Relaxed structures: Cu(111) on MgO(001) (rock salt structure)

The metal film is strained to fit the substrate, and the learned potential PET-MAD placed it. DFT then relaxed the substrate's upper half and the film's two nearest planes, with the rest of the film rigid.

The substrate's slab alone (28 Mg and 28 O atoms), relaxed in r2SCAN+rVV10:
56
Lattice="2.9665 2.9665 0 -11.8659 8.8994 0 0 0 26.1185" pbc="T T F"
Mg 0 0 5.54
O -1.483 1.483 5.5
O 1.483 1.483 5.5
Mg -2.966 2.966 5.54
Mg 0 2.966 5.54
O -4.45 4.45 5.5
O -1.483 4.45 5.5
Mg -5.933 5.933 5.54
Mg -2.966 5.933 5.54
O -7.416 7.416 5.5
O -4.45 7.416 5.5
Mg -8.899 8.899 5.54
Mg -5.933 8.899 5.54
O -7.416 10.383 5.5
O 0 0 7.622
Mg -1.483 1.483 7.622
Mg 1.483 1.483 7.622
O -2.966 2.966 7.622
O 0 2.966 7.622
Mg -4.45 4.45 7.622
Mg -1.483 4.45 7.622
O -5.933 5.933 7.622
O -2.966 5.933 7.622
Mg -7.416 7.416 7.622
Mg -4.45 7.416 7.622
O -8.899 8.899 7.622
O -5.933 8.899 7.622
Mg -7.416 10.383 7.622
Mg 0 0 9.72
O -1.483 1.483 9.72
O 1.483 1.483 9.72
Mg -2.966 2.966 9.72
Mg 0 2.966 9.72
O -4.45 4.45 9.72
O -1.483 4.45 9.72
Mg -5.933 5.933 9.72
Mg -2.966 5.933 9.72
O -7.416 7.416 9.72
O -4.45 7.416 9.72
Mg -8.899 8.899 9.72
Mg -5.933 8.899 9.72
O -7.416 10.383 9.72
O 0 0 11.841
Mg -1.483 1.483 11.801
Mg 1.483 1.483 11.801
O -2.967 2.966 11.841
O 0 2.966 11.841
Mg -4.45 4.45 11.801
Mg -1.483 4.45 11.801
O -5.933 5.933 11.841
O -2.967 5.933 11.841
Mg -7.416 7.416 11.801
Mg -4.45 7.416 11.801
O -8.899 8.899 11.841
O -5.933 8.899 11.841
Mg -7.416 10.383 11.801

The strained film alone (44 Cu atoms), relaxed in r2SCAN+rVV10:
44
Lattice="2.9665 2.9665 0 -11.8659 8.8994 0 0 0 26.1185" pbc="T T F"
Cu 0.708 1.046 14.129
Cu -1.18 2.933 14.129
Cu 1.248 3.473 14.129
Cu -5.494 4.282 14.129
Cu -3.067 4.821 14.129
Cu -0.64 5.361 14.129
Cu -7.382 6.17 14.129
Cu -4.955 6.709 14.129
Cu -9.27 8.057 14.129
Cu -6.843 8.597 14.129
Cu -8.731 10.484 14.129
Cu -0.626 1.601 16.15
Cu 1.801 2.14 16.15
Cu -2.514 3.489 16.15
Cu -0.087 4.028 16.15
Cu -4.402 5.376 16.15
Cu -1.975 5.916 16.15
Cu -8.717 6.725 16.15
Cu -6.29 7.264 16.15
Cu -3.862 7.803 16.15
Cu -10.604 8.612 16.15
Cu -8.177 9.152 16.15
Cu -0.075 0.269 18.183
Cu -1.962 2.156 18.183
Cu 0.465 2.696 18.183
Cu -3.85 4.044 18.183
Cu -1.423 4.584 18.183
Cu -5.738 5.932 18.183
Cu -3.311 6.471 18.183
Cu -7.626 7.82 18.183
Cu -5.199 8.359 18.183
Cu -9.513 9.707 18.183
Cu -7.086 10.247 18.183
Cu 0.914 1.258 20.238
Cu -3.401 2.606 20.238
Cu -0.973 3.145 20.238
Cu 1.454 3.685 20.238
Cu -5.288 4.494 20.238
Cu -2.861 5.033 20.238
Cu -7.176 6.381 20.238
Cu -4.749 6.921 20.238
Cu -9.064 8.269 20.238
Cu -6.637 8.809 20.238
Cu -8.524 10.696 20.238
